Relaxed structures from a DFT study of interstitial O in amorphous In-Ga-Zn oxide (In:Ga:Zn = 1:1:4)

They can include metastable forms and reference structures, such as a clean host or a free molecule. Learned potentials proposed many of the starting structures, and made any amorphous part.

A periodic cell (Ga12In12O85Zn48), relaxed in r2SCAN:
157
Lattice="12.4251 0 0 0 12.4251 0 0 0 12.4251" pbc="T T T"
Zn 5.959 9.41 0.349
O 4.09 0.538 0.419
Zn 5.78 1.559 0.387
Zn 3.929 4.352 0.37
O 9.693 10.162 0.424
Zn 10.658 3.378 0.497
O 2.272 10.794 0.6
O 2.12 3.494 0.655
Zn 7.488 4.082 0.817
O 5.586 3.502 0.907
Ga 10.591 8.596 0.879
Ga 1.131 12.299 0.859
O 11.201 5.199 1.035
O 3.062 6.008 1.091
O 4.3 8.576 1.109
In 0.936 5.386 1.218
Zn 7.573 7.035 1.196
O 11.728 12.062 1.189
O 12.339 8.737 1.321
O 9.003 0.332 1.507
O 9.496 7.365 1.671
Zn 8.462 10.822 1.775
O 6.872 9.844 1.951
O 10.736 2.51 2.14
Zn 3.318 10.001 2.177
Ga 10.665 0.722 2.295
O 1.588 0.878 2.26
Ga 2.081 2.639 2.304
Zn 4.324 0.571 2.433
O 6.175 1.224 2.378
O 8.108 4.519 2.602
In 4.129 7.048 2.606
Zn 10.743 6.117 2.718
O 6.307 6.864 2.709
Zn 5.585 3.103 2.862
O 0.378 6.476 3.009
O 3.718 2.409 3.08
Zn 7.754 0.54 3.204
O 1.029 3.812 3.221
Zn 9.411 3.378 3.336
O 2.69 8.577 3.309
In 0.558 8.583 3.43
Zn 6.637 8.693 3.44
O 3.721 11.472 3.387
O 0.629 10.683 3.639
O 8.91 11.303 3.621
Zn 7.22 5.5 4.023
Zn 1.823 12.114 3.952
O 11.134 0.566 4.058
O 10.972 8.92 4.102
O 3.4 6.218 4.345
O 8.24 1.969 4.41
Zn 1.544 5.386 4.382
O 9.798 6.174 4.387
O 5.832 4.086 4.491
Zn 0.09 2.601 4.565
In 11.219 10.979 4.636
O 10.745 3.367 4.791
O 8.052 8.665 4.914
O 5.306 8.956 4.856
Zn 4.842 10.963 4.921
O 1.575 1.292 5.03
Zn 3.255 2.332 5.017
Ga 9.769 7.889 5.023
Ga 8.197 10.545 5.117
Zn 9.927 1.576 5.27
Zn 6.624 2.424 5.42
In 3.277 8.349 5.383
O 6.666 11.551 5.398
Zn 10.857 5.095 5.628
O 4.905 1.562 5.702
O 2.648 4.09 5.788
O 1.194 8.553 5.818
In 4.551 5.113 5.863
O 0.26 5.784 5.985
O 6.974 6.024 5.987
O 3.229 10.498 6.092
O 9.679 10.689 6.211
O 12.402 11.587 6.416
In 6.382 7.958 6.564
O 4.398 7.09 6.677
Zn 12.359 7.547 6.822
O 10.328 7.818 6.825
Zn 1.332 10.265 6.75
O 0.213 2.879 6.858
In 0.934 0.958 7.076
O 10.275 1.224 7.072
O 7.313 2.957 7.212
Zn 7.924 4.85 7.205
O 9.852 4.912 7.34
Zn 6.869 11.598 7.289
Zn 4.417 1.991 7.45
In 1.351 4.604 7.379
O 7.263 9.614 7.534
Zn 10.786 11.845 7.518
O 2.883 0.66 7.805
Zn 10.991 3.277 7.826
O 4.552 4.078 7.781
Zn 9.18 9.176 7.765
Zn 3.762 11.267 7.782
Zn 8.659 1.83 7.959
Zn 4.052 7.231 8.594
O 3.985 9.252 8.595
O 5.47 11.574 8.631
O 7.97 0.136 8.654
O 2.487 6.01 8.736
In 10.389 6.426 8.72
Zn 6.122 3.498 8.809
O 12.213 4.771 8.798
O 1.076 10.346 8.797
O 6.01 7.566 8.897
O 12.181 7.638 8.873
O 10.267 10.495 8.904
O 12.354 0.528 9.005
O 5.094 1.921 9.33
O 9.833 2.64 9.313
O 7.451 4.762 9.341
O 8.809 7.702 9.318
Zn 3.418 4.38 9.416
Zn 11.839 9.435 9.473
In 5.952 9.646 9.453
Zn 3.238 1.243 9.688
Zn 6.256 0.472 9.838
Zn 2.611 9.621 9.776
Ga 8.979 11.537 9.782
O 2.316 2.897 9.911
Zn 1.219 6.855 9.992
Ga 0.919 11.846 10.099
Zn 11.193 1.57 10.16
O 2.851 11.748 10.27
Zn 8.857 3.9 10.418
In 6.871 6.455 10.443
O 7.88 10.238 10.415
Ga 12.023 4.625 10.608
O 10.286 5.306 10.55
Ga 8.764 8.686 10.932
O 9.978 0.105 11.034
O 4.479 4.923 10.979
O 4.7 6.397 10.961
O 2.086 8.319 11.099
O 12.265 10.551 11.16
O 4.988 10.244 11.342
O 11.884 2.964 11.399
Zn 1.412 2.522 11.548
O 0.811 5.668 11.492
O 10.384 8.017 11.529
O 0.96 0.619 11.62
O 6.906 0.727 11.555
O 7.212 8.127 11.864
Ga 3.747 11.468 11.893
Zn 8.602 1.16 12.24
O 8.846 3.065 12.188
O 7.892 5.673 12.179
Zn 3.474 7.437 12.153
Ga 10.895 11.358 12.155
Zn 9.879 6.149 12.269
Zn 1.014 9.334 12.346

A periodic cell (Ga12In12O85Zn48), relaxed in HSE06:
157
Lattice="12.4251 0 0 0 12.4251 0 0 0 12.4251" pbc="T T T"
Zn 5.947 9.386 0.335
O 4.09 0.529 0.415
Zn 5.775 1.555 0.396
Zn 3.918 4.345 0.395
O 9.719 10.178 0.43
Zn 10.662 3.377 0.509
O 2.268 10.8 0.604
O 2.087 3.513 0.686
Zn 7.491 4.089 0.825
O 5.584 3.504 0.913
Ga 10.588 8.605 0.856
Ga 1.134 12.31 0.857
O 11.216 5.202 1.02
O 3.057 6.013 1.106
O 4.287 8.575 1.119
In 0.938 5.412 1.187
Zn 7.578 7.059 1.191
O 11.734 12.088 1.179
O 12.333 8.737 1.305
O 8.999 0.333 1.496
O 9.507 7.37 1.651
Zn 8.46 10.818 1.76
O 6.909 9.774 1.912
O 10.716 2.501 2.147
Zn 3.309 10.003 2.187
Ga 10.65 0.717 2.293
O 1.601 0.882 2.255
Ga 2.053 2.65 2.328
Zn 4.3 0.584 2.428
O 6.155 1.224 2.383
O 8.086 4.499 2.623
In 4.12 7.053 2.61
Zn 10.768 6.142 2.696
O 6.287 6.86 2.696
Zn 5.574 3.102 2.868
O 0.399 6.489 2.974
O 3.7 2.422 3.075
Zn 7.742 0.551 3.199
O 1.026 3.807 3.274
O 2.685 8.573 3.315
Zn 9.398 3.361 3.353
In 0.56 8.592 3.402
Zn 6.641 8.682 3.436
O 3.726 11.475 3.389
O 0.642 10.677 3.646
O 8.845 11.313 3.602
Zn 1.823 12.124 3.949
O 11.096 0.519 4.049
Zn 7.181 5.5 4.014
O 10.989 8.931 4.095
O 3.403 6.226 4.347
O 8.229 1.963 4.421
Zn 1.549 5.407 4.372
O 9.834 6.195 4.366
O 5.805 4.096 4.504
Zn 0.112 2.653 4.644
In 11.246 10.967 4.647
O 10.735 3.36 4.817
O 5.304 8.942 4.844
O 8.063 8.67 4.9
Zn 4.842 10.952 4.922
Zn 3.251 2.339 5.012
Ga 9.779 7.901 5.007
O 1.578 1.287 5.05
Ga 8.194 10.548 5.105
Zn 9.929 1.558 5.259
Zn 6.623 2.445 5.439
In 3.28 8.35 5.379
O 6.659 11.524 5.43
Zn 10.84 5.106 5.622
O 4.901 1.586 5.71
O 2.653 4.097 5.812
O 1.213 8.548 5.824
In 4.534 5.114 5.871
O 0.261 5.778 5.976
O 6.993 6.037 5.988
O 3.247 10.482 6.11
O 9.684 10.689 6.183
O 12.415 11.586 6.42
In 6.384 7.954 6.542
O 4.411 7.093 6.661
Zn 12.36 7.545 6.804
O 10.342 7.822 6.8
Zn 1.346 10.259 6.753
O 0.232 2.873 6.867
In 0.943 0.951 7.087
O 10.272 1.226 7.068
O 7.331 2.969 7.223
Zn 7.931 4.864 7.221
O 9.862 4.93 7.348
Zn 6.881 11.557 7.313
In 1.341 4.617 7.37
Zn 4.407 1.997 7.455
O 7.26 9.574 7.531
Zn 10.778 11.844 7.493
O 2.882 0.656 7.815
Zn 10.993 3.281 7.815
O 4.556 4.088 7.788
Zn 9.185 9.163 7.752
Zn 3.771 11.264 7.799
Zn 8.666 1.821 7.97
Zn 4.053 7.235 8.572
O 3.98 9.242 8.613
O 7.98 0.125 8.659
O 2.488 6.005 8.721
In 10.405 6.431 8.717
O 5.481 11.543 8.65
Zn 6.126 3.493 8.797
O 12.227 4.767 8.797
O 1.083 10.353 8.801
O 6.003 7.556 8.928
O 12.178 7.641 8.863
O 10.266 10.501 8.886
O 12.374 0.54 9.009
O 5.105 1.909 9.32
O 9.844 2.647 9.308
O 8.835 7.702 9.28
Zn 3.415 4.38 9.419
O 7.44 4.761 9.365
Zn 11.843 9.45 9.456
In 5.943 9.622 9.46
Zn 3.249 1.243 9.693
Zn 6.266 0.465 9.835
Zn 2.611 9.626 9.79
Ga 8.984 11.523 9.783
O 2.337 2.892 9.94
Zn 1.219 6.853 9.978
Ga 0.924 11.853 10.101
Zn 11.194 1.569 10.159
O 2.848 11.743 10.28
Zn 8.872 3.907 10.419
O 7.884 10.224 10.398
O 10.295 5.317 10.54
In 6.839 6.43 10.464
Ga 12.02 4.623 10.603
Ga 8.75 8.66 10.891
O 9.98 0.098 11.026
O 4.439 4.931 11.003
O 4.703 6.359 11.006
O 2.082 8.314 11.102
O 12.266 10.564 11.155
O 4.978 10.239 11.343
O 11.883 2.969 11.397
O 0.808 5.668 11.478
O 10.362 8.025 11.517
O 0.974 0.624 11.622
O 6.904 0.742 11.554
Zn 1.407 2.533 11.561
O 7.201 8.112 11.824
Ga 3.743 11.462 11.897
Zn 8.603 1.166 12.232
O 8.851 3.072 12.189
O 7.891 5.681 12.189
Zn 3.468 7.434 12.16
Ga 10.903 11.371 12.155
Zn 9.878 6.152 12.263
Zn 1.011 9.349 12.337

A periodic cell (Ga12In12O85Zn48, charge -1, net moment 1 μB), relaxed in r2SCAN:
157
Lattice="12.4251 0 0 0 12.4251 0 0 0 12.4251" pbc="T T T"
Zn 4.112 4.477 0.077
Zn 5.637 1.73 0.331
Zn 5.861 9.186 0.263
O 4.097 0.501 0.403
Zn 10.831 3.378 0.506
O 9.989 10.188 0.663
O 2.284 10.807 0.662
Zn 7.575 4.196 0.84
Ga 1.24 12.415 0.824
O 1.281 3.612 0.929
O 5.675 3.688 0.914
Ga 10.639 8.49 0.882
O 11.055 5.283 0.986
O 3.044 5.88 1.022
In 0.794 5.69 1.09
O 4.245 8.437 1.124
O 11.817 12.259 1.072
O 0.021 8.418 1.202
Zn 7.511 7.196 1.345
O 8.95 0.257 1.427
O 9.428 7.446 1.748
O 7.126 9.194 1.665
Zn 8.461 10.613 1.687
O 10.707 2.485 2.149
Ga 10.606 0.689 2.206
Zn 3.383 9.948 2.206
O 1.642 0.895 2.314
O 6.048 1.328 2.295
Zn 4.18 0.643 2.383
Ga 1.867 2.743 2.384
O 8.324 4.671 2.628
Zn 10.097 5.818 2.592
In 4.049 6.846 2.651
Zn 5.457 3.198 2.828
O 3.627 2.509 2.935
O 6.212 6.821 2.869
Zn 7.594 0.522 3.024
O 0.621 6.433 3.027
Zn 9.387 3.257 3.387
In 0.637 8.491 3.401
O 2.83 8.495 3.404
O 3.773 11.478 3.389
Zn 6.575 8.741 3.48
O 8.162 11.156 3.455
O 0.735 10.597 3.567
O 1.289 3.564 3.908
O 10.856 0.308 3.964
Zn 7.161 5.456 4.034
O 11.022 8.902 3.975
Zn 1.884 12.063 3.964
O 3.474 5.672 4.248
O 8.191 1.893 4.283
Zn 1.555 5.438 4.405
O 9.891 6.153 4.442
O 5.897 3.963 4.525
In 11.366 10.862 4.647
Zn 3.062 2.437 4.843
Zn 0.043 2.514 4.899
O 10.692 3.263 4.887
O 5.472 9.328 4.931
Ga 9.835 7.899 4.961
O 8.09 8.645 4.954
Zn 4.836 11.666 5.107
O 1.569 1.12 5.159
Zn 9.807 1.412 5.215
Ga 8.051 10.576 5.16
Zn 6.556 2.225 5.348
In 3.437 8.849 5.407
O 4.775 1.31 5.481
Zn 10.995 5.064 5.59
O 6.75 11.816 5.641
O 1.298 8.616 5.813
In 4.674 5.141 5.929
O 6.925 6.018 5.963
O 9.677 10.71 6.049
O 0.431 5.674 6.062
O 3.225 10.841 6.223
O 4.395 7.264 6.361
O 12.369 11.551 6.423
O 3.162 3.585 6.456
In 6.437 8.013 6.542
O 10.5 7.855 6.716
Zn 0.122 7.493 6.832
Zn 1.336 10.272 6.834
O 0.254 2.817 6.947
O 10.235 1.232 7.021
O 7.309 2.957 7.064
Zn 7.959 4.845 7.089
In 0.952 0.87 7.18
Zn 4.165 1.891 7.193
O 9.859 4.914 7.256
Zn 10.705 11.858 7.428
Zn 6.866 11.576 7.483
In 1.487 4.467 7.571
Zn 9.274 9.195 7.638
O 7.331 9.642 7.566
Zn 10.965 3.287 7.769
Zn 8.62 1.855 7.928
O 2.809 0.756 8.144
O 4.872 4.957 8.083
Zn 3.717 11.342 8.107
Zn 4.048 7.266 8.28
O 3.996 9.276 8.545
Zn 6.112 3.579 8.58
O 2.401 6.244 8.603
In 10.431 6.431 8.614
O 7.992 0.205 8.735
O 12.145 4.832 8.726
O 5.966 7.521 8.741
O 12.168 7.705 8.848
O 1.081 10.332 8.778
O 10.273 10.562 8.831
O 5.5 11.536 8.84
O 5.105 2.003 8.931
O 12.357 0.492 9.046
O 8.928 7.791 9.075
O 9.835 2.632 9.264
O 7.482 4.704 9.378
Zn 11.827 9.514 9.411
O 2.174 3.521 9.592
Zn 3.586 4.912 9.57
In 5.973 9.539 9.553
Zn 3.308 1.919 9.716
Zn 6.206 0.613 9.807
Zn 2.604 9.504 9.765
Ga 9.027 11.571 9.797
Zn 1.18 6.948 9.951
Zn 11.188 1.568 10.132
Ga 1.02 11.874 10.113
O 2.842 11.469 10.269
Zn 8.87 3.852 10.411
In 6.539 6.269 10.372
Ga 11.969 4.656 10.531
O 10.229 5.332 10.479
O 7.984 10.307 10.525
Ga 8.649 8.59 10.713
O 10.001 0.137 11.066
O 4.529 5.859 11.05
O 2.124 8.274 11.14
O 6.872 8.166 11.239
O 12.32 10.58 11.158
O 11.906 2.982 11.295
O 6.863 1.196 11.428
O 0.715 5.754 11.403
O 5.018 10.258 11.404
O 3.5 2.842 11.486
O 10.182 8.01 11.544
O 1.203 0.727 11.566
Zn 1.471 2.712 11.623
Ga 3.735 11.446 11.87
Zn 3.515 7.288 12.088
Ga 10.958 11.386 12.15
Zn 8.565 1.246 12.241
O 8.933 3.164 12.239
Zn 9.717 6.144 12.169
O 7.73 5.894 12.284
Zn 1.069 9.373 12.359

A periodic cell (Ga12In12O85Zn48, charge -1, net moment 1 μB), relaxed in HSE06:
157
Lattice="12.4251 0 0 0 12.4251 0 0 0 12.4251" pbc="T T T"
Zn 4.153 4.508 0.089
Zn 5.845 9.18 0.255
O 4.101 0.507 0.392
Zn 5.674 1.698 0.35
Zn 10.809 3.387 0.515
O 9.985 10.204 0.661
O 2.283 10.819 0.661
Zn 7.58 4.207 0.842
Ga 1.237 12.42 0.817
O 1.292 3.604 0.935
O 5.686 3.67 0.915
Ga 10.629 8.509 0.88
O 11.061 5.286 0.988
O 3.055 5.884 1.032
In 0.802 5.659 1.092
O 4.234 8.444 1.131
O 11.815 12.27 1.059
O 0.002 8.471 1.212
Zn 7.514 7.2 1.332
O 8.944 0.259 1.43
O 7.123 9.185 1.641
O 9.431 7.456 1.74
Zn 8.445 10.619 1.672
O 10.693 2.476 2.149
Ga 10.601 0.683 2.197
Zn 3.374 9.958 2.219
O 1.631 0.897 2.307
O 6.045 1.32 2.308
Zn 4.177 0.64 2.368
Ga 1.864 2.736 2.392
O 8.328 4.671 2.64
Zn 10.08 5.831 2.585
In 4.041 6.862 2.654
Zn 5.443 3.182 2.829
O 6.198 6.815 2.845
O 3.617 2.498 2.943
Zn 7.598 0.524 3.037
O 0.663 6.455 2.995
Zn 9.383 3.247 3.397
In 0.638 8.502 3.377
O 2.826 8.502 3.409
O 8.083 11.131 3.436
O 3.771 11.49 3.396
Zn 6.597 8.731 3.466
O 0.743 10.596 3.583
O 10.821 0.269 3.944
O 1.292 3.58 3.897
Zn 7.128 5.461 4.023
O 11.048 8.906 3.99
Zn 1.878 12.08 3.957
O 8.191 1.889 4.297
O 3.484 5.701 4.255
Zn 1.562 5.453 4.398
O 9.929 6.172 4.436
O 5.876 3.971 4.527
In 11.382 10.858 4.649
Zn 3.065 2.438 4.851
Zn 0.065 2.558 4.927
O 10.698 3.264 4.893
O 8.109 8.64 4.94
O 5.476 9.26 4.922
Ga 9.85 7.908 4.963
Ga 8.046 10.563 5.145
Zn 4.824 11.694 5.118
O 1.563 1.13 5.168
Zn 9.83 1.408 5.203
Zn 6.562 2.253 5.363
In 3.443 8.836 5.403
O 4.784 1.325 5.499
Zn 10.99 5.073 5.596
O 6.736 11.776 5.652
O 1.319 8.616 5.83
In 4.662 5.148 5.934
O 6.921 6.023 5.963
O 9.676 10.71 6.019
O 0.441 5.667 6.066
O 3.251 10.815 6.228
O 4.383 7.259 6.376
O 12.376 11.553 6.421
O 3.149 3.599 6.459
In 6.423 8.003 6.531
O 10.511 7.859 6.716
Zn 0.131 7.49 6.825
Zn 1.353 10.278 6.829
O 10.235 1.225 7.015
O 0.26 2.821 6.97
O 7.32 2.966 7.08
Zn 7.957 4.857 7.102
In 0.941 0.873 7.182
Zn 4.148 1.905 7.2
O 9.862 4.933 7.267
Zn 10.69 11.844 7.396
Zn 6.885 11.535 7.49
In 1.485 4.472 7.582
Zn 9.271 9.176 7.637
O 7.335 9.605 7.551
Zn 10.968 3.304 7.777
Zn 8.632 1.845 7.927
O 2.8 0.738 8.119
O 4.87 4.941 8.073
Zn 3.727 11.329 8.109
Zn 4.043 7.265 8.287
Zn 6.108 3.57 8.581
O 2.405 6.222 8.622
In 10.448 6.437 8.619
O 3.991 9.263 8.579
O 7.998 0.194 8.728
O 12.152 4.841 8.737
O 5.966 7.519 8.745
O 1.091 10.348 8.779
O 10.269 10.562 8.817
O 5.511 11.51 8.838
O 5.097 1.993 8.94
O 12.172 7.709 8.85
O 12.372 0.51 9.053
O 8.943 7.776 9.078
O 9.839 2.638 9.26
O 7.462 4.702 9.399
Zn 11.837 9.529 9.391
O 2.184 3.496 9.611
Zn 3.593 4.893 9.573
In 5.959 9.524 9.556
Zn 3.294 1.877 9.704
Zn 6.214 0.604 9.791
Zn 2.601 9.525 9.788
Ga 9.025 11.559 9.791
Zn 1.177 6.939 9.957
Zn 11.184 1.57 10.132
Ga 1.021 11.883 10.112
O 2.842 11.492 10.277
Zn 8.879 3.866 10.406
In 6.533 6.272 10.368
Ga 11.964 4.659 10.539
O 10.234 5.342 10.478
O 7.981 10.292 10.501
Ga 8.641 8.581 10.702
O 4.536 5.869 11.049
O 9.999 0.124 11.055
O 2.115 8.276 11.144
O 6.869 8.159 11.229
O 12.321 10.593 11.152
O 11.89 2.99 11.3
O 6.868 1.14 11.434
O 0.71 5.749 11.416
O 5.002 10.253 11.4
O 3.488 2.895 11.459
O 1.212 0.735 11.567
Zn 1.452 2.719 11.62
O 10.166 8.023 11.552
Ga 3.736 11.451 11.875
Zn 3.503 7.29 12.096
Ga 10.959 11.388 12.145
Zn 8.57 1.239 12.231
O 8.923 3.16 12.233
Zn 9.725 6.156 12.169
O 7.735 5.897 12.278
Zn 1.065 9.384 12.356

A periodic cell (Ga12In12O84Zn48), relaxed in r2SCAN:
156
Lattice="12.4251 0 0 0 12.4251 0 0 0 12.4251" pbc="T T T"
Zn 5.885 9.209 0.233
O 4.082 0.623 0.32
Zn 5.728 1.722 0.328
Zn 3.898 4.525 0.308
Zn 10.704 3.349 0.518
O 9.94 10.142 0.58
O 2.323 10.813 0.636
O 2.02 3.638 0.727
Ga 10.655 8.476 0.826
O 5.55 3.667 0.885
Zn 7.491 4.192 0.853
Ga 1.203 12.352 0.857
O 11.121 5.208 1.004
In 0.836 5.645 1.132
O 2.975 6.079 1.127
O 0.027 8.465 1.18
O 4.305 8.476 1.155
O 11.806 12.132 1.16
O 8.956 0.223 1.431
Zn 7.524 7.174 1.359
O 7.151 9.164 1.645
O 9.478 7.361 1.664
Zn 8.469 10.6 1.666
O 10.705 2.432 2.146
Ga 10.599 0.639 2.235
Zn 3.431 9.95 2.217
Zn 4.213 0.646 2.317
O 1.693 0.912 2.26
O 6.086 1.333 2.275
Ga 2.005 2.736 2.333
O 8.321 4.641 2.609
Zn 10.17 5.792 2.606
In 4.097 6.907 2.721
Zn 5.496 3.186 2.844
O 6.249 6.796 2.894
Zn 7.612 0.508 3.041
O 3.681 2.473 3.048
O 0.527 6.468 3.026
Zn 9.379 3.231 3.372
In 0.634 8.518 3.352
O 2.82 8.513 3.415
O 8.144 11.125 3.434
O 3.809 11.506 3.355
O 1.057 3.699 3.53
Zn 6.608 8.737 3.47
O 0.747 10.615 3.558
Zn 1.908 12.07 3.936
O 10.842 0.283 3.995
O 11.027 8.902 3.98
Zn 7.227 5.446 4.073
O 8.208 1.867 4.305
Zn 1.539 5.44 4.327
O 3.462 5.661 4.254
O 9.835 6.14 4.437
O 5.931 3.952 4.538
In 11.392 10.85 4.669
Zn 0.078 2.595 4.76
Zn 3.189 2.278 4.913
O 10.691 3.268 4.861
O 5.46 9.222 4.921
Ga 9.842 7.889 4.96
O 8.103 8.631 4.953
O 1.544 1.183 5.059
Ga 8.087 10.551 5.139
Zn 4.864 11.641 5.079
Zn 9.846 1.433 5.24
Zn 6.606 2.233 5.392
In 3.427 8.782 5.432
O 4.849 1.288 5.564
Zn 10.942 5.054 5.599
O 6.755 11.739 5.637
In 4.686 5.097 5.934
O 1.307 8.632 5.86
O 0.405 5.69 6.006
O 6.943 5.98 6.01
O 9.686 10.691 6.071
O 3.233 10.805 6.12
O 3.141 3.564 6.425
O 4.375 7.195 6.407
O 12.396 11.54 6.44
In 6.424 7.966 6.542
O 10.509 7.835 6.715
Zn 0.085 7.512 6.79
O 0.272 2.861 6.861
Zn 1.375 10.284 6.872
O 10.292 1.233 7.043
In 0.93 0.906 7.103
O 7.337 2.929 7.125
Zn 7.957 4.842 7.208
Zn 4.21 1.944 7.267
O 9.888 4.9 7.308
Zn 10.716 11.844 7.437
In 1.475 4.526 7.453
Zn 6.922 11.517 7.476
Zn 9.281 9.169 7.645
O 7.318 9.566 7.598
Zn 11.012 3.267 7.799
O 2.833 0.659 7.91
Zn 3.809 11.295 7.935
Zn 8.667 1.828 7.959
O 4.854 4.826 8.107
Zn 4.04 7.145 8.327
O 3.999 9.242 8.486
Zn 6.121 3.486 8.648
O 8.039 0.153 8.723
O 2.441 6.051 8.698
In 10.462 6.419 8.652
O 12.242 4.72 8.791
O 5.924 7.436 8.793
O 12.22 7.663 8.849
O 1.146 10.352 8.841
O 10.321 10.531 8.837
O 5.521 11.478 8.806
O 12.418 0.557 9.035
O 5.096 1.912 9.027
O 8.939 7.761 9.062
O 9.871 2.617 9.3
O 7.466 4.683 9.403
Zn 11.873 9.472 9.425
In 5.985 9.479 9.522
Zn 3.613 4.675 9.641
Zn 3.294 1.366 9.722
Zn 6.259 0.527 9.798
Zn 2.714 9.584 9.779
Ga 9.065 11.528 9.809
Zn 1.235 6.915 9.973
Ga 0.998 11.873 10.109
Zn 11.227 1.565 10.174
O 2.627 3.098 10.165
O 2.91 11.78 10.248
Zn 8.874 3.842 10.413
In 6.473 6.207 10.45
O 10.252 5.306 10.507
O 7.989 10.272 10.507
Ga 11.988 4.644 10.598
Ga 8.65 8.551 10.703
O 10.035 0.116 11.07
O 2.184 8.304 11.096
O 4.467 5.757 11.156
O 6.865 8.145 11.234
O 12.337 10.559 11.157
O 6.894 1.065 11.443
O 11.913 2.98 11.398
O 0.75 5.743 11.446
O 4.93 10.214 11.363
O 10.207 7.968 11.496
O 1.061 0.676 11.616
Zn 1.452 2.602 11.6
Ga 3.759 11.495 11.883
Zn 3.545 7.33 12.114
Zn 8.595 1.202 12.238
O 8.851 3.142 12.243
Zn 9.72 6.123 12.202
Ga 10.974 11.356 12.16
O 7.715 5.868 12.294
Zn 1.109 9.355 12.333

A periodic cell (Ga12In12O85Zn48, charge -1, net moment 1 μB), relaxed in HSE06:
157
Lattice="12.4251 0 0 0 12.4251 0 0 0 12.4251" pbc="T T T"
Zn 4.176 4.512 0.088
Zn 5.841 9.19 0.304
O 4.062 0.538 0.415
Zn 5.674 1.674 0.382
Zn 10.802 3.378 0.504
O 9.973 10.202 0.676
O 2.264 10.828 0.68
Ga 1.217 0.005 0.835
Zn 7.582 4.199 0.83
O 1.285 3.601 0.941
O 5.692 3.65 0.917
Ga 10.62 8.506 0.861
O 11.071 5.274 0.962
O 3.07 5.877 1.028
In 0.807 5.657 1.081
O 4.222 8.451 1.137
O 11.794 12.282 1.054
O 12.417 8.457 1.2
Zn 7.508 7.18 1.317
O 8.923 0.236 1.481
O 7.161 9.167 1.629
O 9.438 7.412 1.689
Zn 8.47 10.614 1.754
O 10.675 2.48 2.143
Ga 10.587 0.689 2.207
Zn 3.364 9.965 2.235
O 1.603 0.906 2.326
O 6.044 1.292 2.34
Zn 4.167 0.642 2.393
Ga 1.862 2.741 2.399
O 8.326 4.661 2.63
Zn 10.091 5.8 2.562
In 4.047 6.861 2.655
Zn 5.45 3.166 2.836
O 6.196 6.809 2.828
O 3.614 2.504 2.942
O 0.693 6.45 2.982
Zn 7.56 0.453 3.128
Zn 9.369 3.236 3.407
In 0.646 8.495 3.365
O 2.832 8.5 3.415
O 3.757 11.492 3.416
Zn 6.646 8.744 3.457
O 8.022 11.052 3.522
O 0.75 10.592 3.574
O 10.841 0.274 3.946
O 1.3 3.579 3.913
Zn 7.116 5.453 4.002
O 11.064 8.889 3.956
Zn 1.863 12.089 3.969
O 8.192 1.876 4.307
O 3.497 5.705 4.263
Zn 1.575 5.455 4.399
O 9.982 6.139 4.409
O 5.88 3.959 4.528
In 11.382 10.846 4.631
Zn 0.067 2.541 4.928
Zn 3.064 2.461 4.858
O 10.702 3.244 4.895
Ga 9.875 7.877 4.925
O 8.137 8.556 4.87
O 5.499 9.263 4.908
Zn 4.825 11.717 5.13
O 1.574 1.137 5.184
Zn 9.831 1.388 5.208
Ga 7.991 10.49 5.278
Zn 6.557 2.23 5.368
In 3.465 8.844 5.399
O 4.755 1.348 5.497
Zn 11.018 5.052 5.591
O 6.724 11.866 5.656
O 1.342 8.618 5.835
In 4.679 5.155 5.938
O 6.917 5.999 5.953
O 9.723 10.709 5.983
O 0.46 5.664 6.066
O 3.273 10.807 6.26
O 4.407 7.272 6.376
O 12.395 11.561 6.411
O 3.172 3.618 6.481
In 6.458 7.993 6.494
O 10.542 7.837 6.684
Zn 0.15 7.489 6.82
Zn 1.357 10.28 6.825
O 10.235 1.222 7.024
O 0.269 2.824 6.977
O 7.309 2.965 7.081
Zn 7.973 4.842 7.075
In 0.942 0.874 7.195
Zn 4.142 1.903 7.207
O 7.479 9.7 7.195
O 9.871 4.927 7.255
Zn 10.698 11.835 7.371
Zn 6.85 11.573 7.494
In 1.492 4.479 7.587
Zn 9.34 9.176 7.596
Zn 10.972 3.299 7.775
Zn 8.63 1.851 7.922
O 2.802 0.74 8.141
O 4.894 5.006 8.103
Zn 3.712 11.323 8.14
Zn 4.079 7.272 8.282
Zn 6.102 3.588 8.573
O 2.415 6.244 8.618
In 10.452 6.436 8.604
O 3.974 9.248 8.649
O 7.979 0.214 8.734
O 12.152 4.851 8.735
O 6.043 7.624 8.704
O 1.075 10.364 8.778
O 10.272 10.572 8.812
O 5.104 2.001 8.944
O 12.17 7.717 8.85
O 5.51 11.49 8.857
O 8.944 7.793 9.031
O 12.372 0.521 9.066
O 9.833 2.646 9.258
O 7.467 4.713 9.389
Zn 11.827 9.531 9.404
O 2.19 3.514 9.598
Zn 3.585 4.914 9.58
Zn 3.296 1.899 9.707
In 5.882 9.548 9.666
Zn 6.212 0.614 9.803
Zn 2.54 9.516 9.798
Ga 9.013 11.562 9.771
Zn 1.175 6.936 9.952
Zn 11.162 1.567 10.135
Ga 1.014 11.893 10.124
In 6.533 6.288 10.331
O 2.833 11.478 10.293
Zn 8.874 3.872 10.408
O 7.939 10.271 10.4
Ga 11.957 4.66 10.536
O 10.23 5.352 10.471
Ga 8.619 8.576 10.663
O 4.547 5.891 11.04
O 9.972 0.108 11.06
O 6.848 8.163 11.237
O 2.098 8.268 11.163
O 12.313 10.597 11.159
O 11.888 2.987 11.292
O 0.718 5.738 11.407
O 6.854 1.087 11.469
O 3.481 2.912 11.457
O 10.149 8.048 11.521
O 5.011 10.307 11.478
O 1.217 0.737 11.58
Zn 1.447 2.721 11.628
Ga 3.704 11.477 11.904
Zn 3.501 7.293 12.102
O 8.915 3.136 12.224
Zn 9.72 6.169 12.163
Ga 10.943 11.382 12.151
Zn 8.552 1.214 12.273
O 7.728 5.886 12.252
Zn 1.058 9.39 12.367
